Relaxed point defects in WTi3C4 (Pm-3m)

Each is one defect in a periodic cell, named by the atoms that it adds and removes. Nearby atoms may have rearranged, and its site needn't be the most stable one. Unless it was free, the lattice is the bulk crystal's, which may come from another functional.

Cu in place of one Ti atom (C36CuTi26W9), relaxed in r2SCAN:
72
Lattice="0 8.6473 4.3236 8.6473 -4.3236 0 4.3236 0 -8.6473" pbc="T T T"
W 4.326 0.002 -8.631
Ti 8.639 -2.16 -6.486
C 10.777 -2.16 -6.487
C 4.327 -0.048 -6.483
Ti 6.452 0.018 -6.484
C 8.651 0.002 -6.484
Ti 10.85 -0.014 -6.484
Cu 4.324 2.162 -6.487
C 6.524 2.164 -6.482
Ti 10.85 -2.159 -4.353
C 8.649 -2.157 -4.329
C 2.169 0.007 -4.33
W 4.322 0.005 -4.348
C 6.486 0.005 -4.329
W 8.651 -0.003 -4.345
C 10.815 -0.003 -4.33
C 4.329 2.159 -4.278
Ti 6.464 2.16 -4.339
C 8.654 2.165 -4.32
Ti 10.819 2.163 -4.32
W 4.327 4.323 -4.338
C 6.488 4.319 -4.326
W 8.651 4.326 -4.322
C 10.814 4.332 -4.319
C 4.327 6.488 -4.322
Ti 6.483 6.489 -4.324
C 6.487 -2.157 -2.167
Ti 8.652 -2.157 -2.198
Ti 2.175 0.022 -2.158
C 4.329 0.006 -2.154
Ti 6.489 0.002 -2.161
C 8.649 -0.002 -2.167
Ti 10.803 -0.018 -2.163
Ti 8.655 2.15 -2.154
C 2.165 2.164 -2.161
C 6.491 2.161 -2.154
C 10.809 2.154 -2.162
C 4.326 4.311 -2.154
Ti 6.487 4.307 -2.162
C 8.65 4.321 -2.167
Ti 10.835 4.338 -2.165
Ti 4.315 6.439 -2.168
C 6.492 6.478 -2.163
Ti 4.326 2.161 -2.124
C 4.324 -2.161 -0.001
Ti 6.513 -2.157 0.018
C 8.649 -2.153 -0.043
C 2.163 0.008 0.009
W 4.328 0.007 0.025
C 6.491 -0.001 0.007
W 8.655 -0.006 0.025
Ti 2.129 2.163 0.032
C 4.329 2.161 0.008
Ti 6.506 2.166 0.015
C 8.654 2.169 0.005
C 2.162 4.32 0.009
W 4.308 4.321 0.01
C 6.489 4.326 0.001
W 8.67 4.332 -0.008
Ti 2.165 6.488 0.001
C 4.324 6.482 -0.003
Ti 6.473 6.486 -0.012
C 8.651 0.054 2.163
Ti 4.339 2.164 2.166
C 6.486 2.173 2.165
Ti 8.663 2.212 2.17
Ti 2.142 4.313 2.168
C 4.327 4.33 2.17
Ti 6.491 4.345 2.164
C 8.652 4.341 2.157
C 2.169 6.498 2.165
Ti 4.322 6.501 2.157

Cu in place of one W atom (C36CuTi27W8), relaxed in r2SCAN:
72
Lattice="0 8.6473 4.3236 8.6473 -4.3236 0 4.3236 0 -8.6473" pbc="T T T"
Ti 8.65 -2.152 -6.5
C 10.821 -2.168 -6.493
Ti 6.465 0.003 -6.515
C 8.661 0.003 -6.48
Ti 10.828 0.002 -6.476
Ti 4.326 2.133 -6.516
C 6.481 2.153 -6.497
C 4.328 -0.001 -6.424
Ti 6.489 -2.16 -4.322
C 8.65 -2.156 -4.332
Ti 10.805 -2.175 -4.322
C 2.165 0.002 -4.322
W 4.334 0.019 -4.257
C 6.49 -0.005 -4.316
W 8.637 0.016 -4.308
C 10.808 -0.008 -4.321
C 4.32 2.149 -4.315
Ti 6.481 2.147 -4.325
C 8.645 2.162 -4.33
Ti 10.843 2.188 -4.321
W 4.344 4.261 -4.315
C 6.474 4.319 -4.329
W 8.586 4.318 -4.305
C 10.752 4.325 -4.325
C 4.325 6.427 -4.322
Ti 6.457 6.519 -4.323
C 6.499 -2.173 -2.153
Ti 6.506 0 -2.152
C 8.658 0.008 -2.162
C 2.153 2.156 -2.15
C 6.489 2.164 -2.161
Ti 8.653 2.172 -2.178
C 10.825 2.171 -2.171
Ti 2.165 4.326 -2.161
C 4.32 4.319 -2.159
Ti 6.472 4.328 -2.169
C 8.644 4.333 -2.175
Ti 10.845 4.326 -2.192
Ti 4.328 6.518 -2.184
C 6.479 6.5 -2.168
Ti 8.65 -2.19 -2.137
Ti 2.133 0.001 -2.129
C 4.334 -0.005 -2.146
Ti 4.325 2.155 -2.143
W 8.644 4.308 -0.064
C 4.327 -2.16 0.001
Ti 6.52 -2.192 0.002
C 8.653 -2.099 0.001
Cu 0.003 0.002 0.001
C 2.226 0.003 0.004
W 4.392 0.009 -0.016
C 6.504 0.009 0.008
W 8.634 0.067 -0.006
Ti 2.135 2.14 0
C 4.333 2.165 0.008
Ti 6.497 2.181 0.003
C 8.658 2.178 -0.006
C 2.17 4.336 0
W 4.341 4.312 -0.013
C 6.487 4.333 -0.005
Ti 2.173 6.503 0.001
C 4.328 6.483 0.011
C 8.65 4.328 2.103
Ti 4.327 2.164 2.163
C 6.497 2.174 2.176
Ti 8.651 2.195 2.195
C 0.003 4.326 2.163
Ti 2.15 4.325 2.155
C 4.317 4.324 2.159
Ti 6.513 4.324 2.193
C 2.157 6.496 2.172
Ti 4.328 6.479 2.179

Cu in place of one C atom (C35CuTi27W9), relaxed in r2SCAN:
72
Lattice="0 8.6473 4.3236 8.6473 -4.3236 0 4.3236 0 -8.6473" pbc="T T T"
Ti 8.636 -2.153 -6.498
C 10.812 -2.167 -6.476
C 4.321 -0.002 -6.49
C 8.658 0.001 -6.49
Ti 10.828 -0.002 -6.464
Ti 4.338 2.14 -6.498
C 6.492 2.158 -6.484
Ti 6.487 0 -6.307
C 8.651 -2.16 -4.322
Ti 10.821 -2.144 -4.339
W 4.327 0.002 -4.322
C 6.496 0 -4.298
W 8.688 -0.022 -4.338
C 10.809 0 -4.323
Ti 10.802 2.137 -4.325
C 4.326 2.161 -4.322
Ti 6.489 2.186 -4.31
C 8.651 2.163 -4.32
W 4.288 4.314 -4.348
C 6.483 4.299 -4.32
W 8.678 4.339 -4.344
C 10.756 4.323 -4.323
W 12.755 4.332 -4.338
Ti 6.473 6.308 -4.323
C 4.317 6.49 -4.322
Ti 2.168 0.004 -2.338
C 6.49 -2.153 -2.169
C 4.333 0.006 -2.155
Ti 6.504 0.007 -2.185
C 8.657 0.005 -2.162
C 2.167 2.162 -2.156
C 6.497 2.169 -2.164
Ti 8.651 2.164 -2.161
C 10.804 2.159 -2.157
Ti 2.173 4.339 -2.172
C 4.327 4.326 -2.161
C 8.645 4.322 -2.159
Ti 4.333 6.497 -2.176
C 6.487 6.489 -2.166
Ti 8.665 -2.166 -2.147
Ti 4.321 2.154 -2.145
Ti 6.481 4.312 -2.149
Ti 10.797 4.32 -2.136
C 4.33 -2.154 0.002
Ti 6.489 -2.16 0.001
C 8.648 -2.166 0
Cu 2.165 0.002 0.001
W 4.547 -0.005 0.016
C 6.545 0.005 0.001
W 8.624 -0.011 0.023
C 4.337 2.161 0.001
Ti 6.5 2.191 0.004
C 8.651 2.165 -0.002
Ti 2.181 2.343 0.002
W 4.366 4.337 0.027
C 6.492 4.328 0.002
W 8.613 4.35 0.017
C 10.805 4.328 -0.023
C 2.172 4.352 -0.001
Ti 2.166 6.465 -0.011
C 4.329 6.49 0.001
Ti 6.481 6.472 0.018
Ti 6.473 4.329 2.142
Ti 4.321 2.146 2.153
C 6.489 2.164 2.163
Ti 8.657 2.182 2.173
C 0.006 4.323 2.163
Ti 2.165 4.326 2.163
C 4.325 4.328 2.163
C 8.644 4.327 2.169
C 2.162 6.493 2.163
Ti 4.316 6.511 2.176
